Relaxed crystal structures

KLuS2 (R-3m), relaxed in r2SCAN+rVV10:
{"group": "R-3m", "cell": {"a": 3.932, "c": 21.77}, "sites": [["K", "3a", 0, 0, 0], ["Lu", "3b", 0, 0, 0.5], ["S", "6c", 0, 0, 0.2336]]}

LuBN2 (R-3m), relaxed in r2SCAN+rVV10:
{"group": "R-3m", "cell": {"a": 3.494, "c": 14.873}, "sites": [["B", "3a", 0, 0, 0], ["Lu", "3b", 0, 0, 0.5], ["N", "6c", 0, 0, 0.0896]]}
